Relaxed surfaces of K2Ti2O5 (C2/m)

Miller indices refer to the conventional cell with roughly a = 11.4 Å, b = 3.8 Å, c = 6.6 Å, beta = 99.8°. A slab's termination, or an adsorbate's site, needn't be the most stable one. Unless it was free, the lattice is the bulk crystal's, which may come from another functional.

A (001) slab (4 K, 10 O and 4 Ti atoms), relaxed in r2SCAN:
18
Lattice="3.7814 0 0 -1.8907 5.6853 0 0 0 26.7215" pbc="T T F"
O 0 1.544 7.834
K 0 5.377 7.908
Ti 0 1.819 9.514
O 1.891 2.097 9.977
O 0 3.751 10.092
O 0 0.104 10.294
Ti 1.891 3.952 10.701
K 1.891 0.769 12.392
O 1.891 3.784 12.402
O 0 0.775 14.32
K 0 3.79 14.33
Ti 0 0.608 16.02
O 1.891 4.455 16.428
O 1.891 0.808 16.629
O 0 2.462 16.744
Ti 1.891 2.74 17.207
K 0 4.867 18.814
O 1.891 3.015 18.887

A (110) slab (6 K, 15 O and 6 Ti atoms), relaxed in r2SCAN:
27
Lattice="5.9915 0 0 -1.0686 6.5321 0 0 0 25.6221" pbc="T T F"
K 1.241 2.294 7.902
O 1.759 6.349 8.092
O 4.473 2.19 8.718
Ti 4.363 0.488 8.885
O -0.957 6.311 9.009
Ti 0.765 5.795 9.658
O 0.952 4.099 9.767
O 3.552 0.03 10.482
K 3.728 4.043 10.502
K 0.147 2.174 11.461
O 0.3 6.292 11.601
Ti 3.094 0.444 12.363
O 3.042 2.155 12.38
O 3.73 6.337 12.811
O -0.505 3.986 13.242
Ti -0.558 5.697 13.26
O 1.168 6.382 14.021
K 2.389 3.967 14.161
K 4.8 2.099 15.12
O 4.976 6.112 15.14
O 1.584 2.043 15.855
Ti 1.772 0.347 15.964
O 2.425 6.363 16.613
Ti 4.164 5.654 16.737
O 4.055 3.951 16.904
O -0.291 6.324 17.53
K 1.295 3.848 17.721

A (111) slab (8 K, 20 O and 8 Ti atoms), relaxed in r2SCAN with the first 16 atoms held:
36
Lattice="5.9915 0 0 0.1247 7.6219 0 0 0 26.8377" pbc="T T F"
O 0.665 3.482 11.177
K 0.064 0.906 11.714
Ti 3.23 6.578 11.717
O 4.923 5.765 11.884
K 3.666 3.003 12.053
Ti 0.624 4.953 12.05
O 3.064 0.427 12.59
O 2.397 5.246 12.917
O 0.264 4.428 13.921
O 5.463 1.626 14.247
Ti 2.037 4.721 14.788
K 4.987 6.671 14.785
O 3.73 3.909 14.954
K 2.472 1.146 15.124
Ti 5.422 3.097 15.121
O 1.996 6.192 15.661
O 2.829 0.362 7.702
O 1.794 5.265 8.182
K 1.586 2.682 8.54
O 0.099 0.107 8.616
Ti 4.302 0.675 8.734
Ti 1.878 6.812 8.857
K 5.033 4.846 9.009
O 4.208 2.282 9.384
O 3.676 7.054 9.894
O 1.469 6.314 10.819
O 1.192 3.36 16.018
O 4.977 2.62 16.944
O 4.444 7.392 17.453
K 3.619 4.828 17.828
Ti 0.783 2.862 17.981
Ti 4.226 1.378 18.104
O 2.438 1.945 18.222
K 1.074 6.992 18.298
O 0.867 4.409 18.656
O 5.699 1.691 19.136

A (100) slab (6 K, 15 O and 6 Ti atoms), relaxed in r2SCAN:
27
Lattice="3.7814 0 0 0 6.6189 0 0 0 30.741" pbc="T T F"
O 0 5.21 7.639
Ti 1.891 4.9 8.2
K 0 1.279 8.651
O 1.891 3.298 8.788
O 1.891 6.04 9.651
K 0 3.532 10.934
O 1.891 1.73 11.442
Ti 1.891 0.03 11.461
O 0 6.117 11.741
O 1.891 6.161 13.384
Ti 0 5.717 13.718
O 0 4.029 13.967
K 1.891 2.129 14.301
O 0 0 15.37
K 1.891 4.49 16.44
O 0 2.59 16.774
Ti 0 0.902 17.023
O 1.891 0.458 17.357
O 0 0.502 19
O 1.891 4.889 19.299
Ti 1.891 6.588 19.28
K 0 3.087 19.807
O 1.891 0.579 21.09
O 1.891 3.321 21.953
K 0 5.34 22.09
Ti 1.891 1.718 22.541
O 0 1.408 23.102

A (021) slab (12 K, 30 O and 12 Ti atoms), relaxed in r2SCAN with the first 22 atoms held:
54
Lattice="8.1794 0 0 1.8414 9.4404 0 0 0 25.9313" pbc="T T F"
K 1.766 0.347 10.875
O 5.405 7.186 10.888
K 1.933 3.493 11.424
O 8.316 6.095 11.412
Ti 1.476 7.047 11.888
O 5.198 2.397 12.033
O 3.075 5.87 12.083
O 9.147 8.854 12.058
Ti 6.797 1.22 12.227
O 8.136 2.172 12.703
K 6.34 4.774 12.691
O 2.868 1.081 13.228
K 6.506 7.92 13.24
Ti 4.208 2.033 13.704
O 1.591 6.824 13.848
O 5.807 0.856 13.899
O 3.699 3.84 13.874
Ti 3.191 5.647 14.043
O 4.53 6.599 14.519
K 2.733 9.201 14.507
O 7.441 5.508 15.044
K 1.059 2.906 15.056
K 2.919 3.918 7.9
O 9.064 6.757 8.016
O 0.094 0.068 8.169
O 6.108 2.738 8.308
O 3.814 6.59 8.425
Ti 2.269 7.653 8.436
Ti 7.622 1.761 8.714
K 7.277 5.157 8.989
O 0.7 2.892 9.053
K 7.249 8.496 9.498
O 3.726 1.723 9.632
Ti 5.113 2.614 10.019
O 4.625 4.447 10.122
O 6.713 1.352 10.293
Ti 4.07 6.256 10.342
O 2.465 7.523 10.29
O 4.292 1.901 15.638
O 2.202 5.171 15.641
Ti 8.776 6.437 15.59
O 8.221 8.247 15.81
Ti 5.892 0.639 15.913
O 7.278 1.531 16.3
K 5.597 4.198 16.433
O 2.125 0.361 16.878
K 5.569 7.536 16.942
Ti 3.383 1.492 17.218
Ti 2.398 5.041 17.495
O 9.032 6.104 17.506
O 4.896 0.515 17.623
O 2.731 3.185 17.763
O 3.782 5.937 17.916
K 1.747 8.775 18.032

A (11-1) slab (8 K, 20 O and 8 Ti atoms), relaxed in r2SCAN with the first 10 atoms held:
36
Lattice="5.9915 0 0 -2.2619 7.2796 0 0 0 28.2982" pbc="T T F"
O 3.605 3.187 12.542
Ti -0.694 2.891 13.316
K 3.669 6.121 13.335
O 1.079 3.78 13.534
O 5.339 1.365 14.088
O 0.678 6.603 14.21
O -1.054 4.188 14.764
K 2.348 1.847 14.963
Ti 0.719 5.076 14.982
O 2.412 4.78 15.757
O 3.372 3.498 8.161
O 1.693 0.88 8.44
K 2.257 5.808 8.41
Ti 3.19 1.928 8.824
O 4.834 1.125 9.267
Ti 0.619 1.158 10.02
K -1.118 4.525 10.191
O 2.359 2.157 10.465
O -1.501 6.994 10.919
O 1.845 4.989 10.956
O 0.144 2.554 11.506
K 3.569 0.201 11.774
Ti 1.886 3.487 11.79
K 4.709 0.487 16.524
Ti 4.13 4.481 16.508
O -0.119 5.413 16.792
O 4.172 2.978 17.342
O 1.526 0.973 17.379
O 3.657 5.81 17.833
K 1.143 3.443 18.108
Ti -0.594 6.809 18.278
O 1.183 6.842 19.031
Ti 2.826 6.039 19.474
K 3.76 2.16 19.888
O -1.668 7.087 19.858
O 2.644 4.469 20.137

A (20-1) slab (12 K, 30 O and 12 Ti atoms), relaxed in r2SCAN:
54
Lattice="7.5628 0 0 1.8907 7.9579 0 0 0 29.5393" pbc="T T F"
O 7.585 0.455 8.066
K 5.763 2.217 8.402
K 1.755 2.307 8.636
O 3.89 6.715 9.333
O 7.439 6.75 9.37
Ti 1.899 7.389 9.469
O 3.898 3.55 9.685
Ti 5.65 7.153 9.848
O 7.411 3.562 9.863
O 1.888 5.479 10.373
Ti 3.736 5.017 10.547
Ti 7.597 5.085 10.616
O 3.738 0.614 10.804
O 7.588 0.482 10.856
O 5.65 5.657 10.901
K 5.681 2.241 11.691
K 1.846 2.206 11.827
O 3.668 4.604 12.37
O 7.673 4.819 12.458
K 1.919 6.942 13.121
K 5.684 6.924 13.243
O 5.671 3.579 14.09
O 1.925 0.633 14.24
O 1.889 3.603 14.182
Ti 3.777 4.154 14.205
Ti 7.564 4.177 14.235
O 5.654 0.561 14.399
O 3.8 5.583 15.14
Ti 1.889 1.967 15.304
Ti 5.677 1.99 15.334
O 7.528 5.511 15.3
O 7.564 2.541 15.357
O 3.782 2.565 15.449
K 5.66 7.178 16.296
K 1.862 7.16 16.418
O 1.78 1.325 17.081
O 5.785 1.54 17.169
K 7.608 3.938 17.713
K 3.772 3.903 17.849
O 3.804 0.488 18.638
O 5.715 5.531 18.736
O 1.866 5.662 18.684
Ti 1.857 1.059 18.924
Ti 5.718 1.127 18.992
O 7.565 0.665 19.166
O 2.042 2.582 19.677
Ti 5.695 6.949 19.691
O 5.555 2.594 19.855
Ti 1.882 6.713 20.07
O 3.905 7.352 20.17
O 7.455 7.387 20.206
K 7.698 3.837 20.903
K 3.691 3.927 21.138
O 1.868 5.69 21.473

A (40-1) slab (8 K, 20 O and 8 Ti atoms), relaxed in r2SCAN:
36
Lattice="3.7814 0 0 1.8907 13.4889 0 0 0 25.5457" pbc="T T F"
O 1.891 2.676 7.471
Ti 3.781 3.161 7.778
O 3.781 4.731 8.366
K 1.891 6.846 8.668
K 1.891 10.942 8.725
O 3.781 8.847 8.856
O 3.781 13.177 9.063
O 3.781 1.998 9.203
Ti 1.891 1.34 9.393
Ti 3.781 8.995 10.626
O 1.891 8.43 10.835
O 3.781 10.688 11.046
O 1.891 1.572 11.18
K 3.781 3.881 11.293
K 1.891 12.464 11.524
O 1.891 5.657 11.882
Ti 1.891 7.286 12.392
O 3.781 7.809 12.373
O 3.781 1.106 13.173
Ti 1.891 1.629 13.153
O 1.891 3.258 13.664
K 3.781 9.939 14.022
K 3.781 5.034 14.252
O 1.891 7.343 14.366
O 1.891 11.716 14.5
O 1.891 0.485 14.711
Ti 1.891 13.409 14.919
Ti 1.891 7.574 16.153
O 3.781 6.917 16.343
O 1.891 9.227 16.483
O 3.781 0.068 16.69
K 3.781 11.461 16.821
K 1.891 2.069 16.877
O 3.781 4.184 17.179
Ti 3.781 5.754 17.768
O 1.891 6.239 18.075
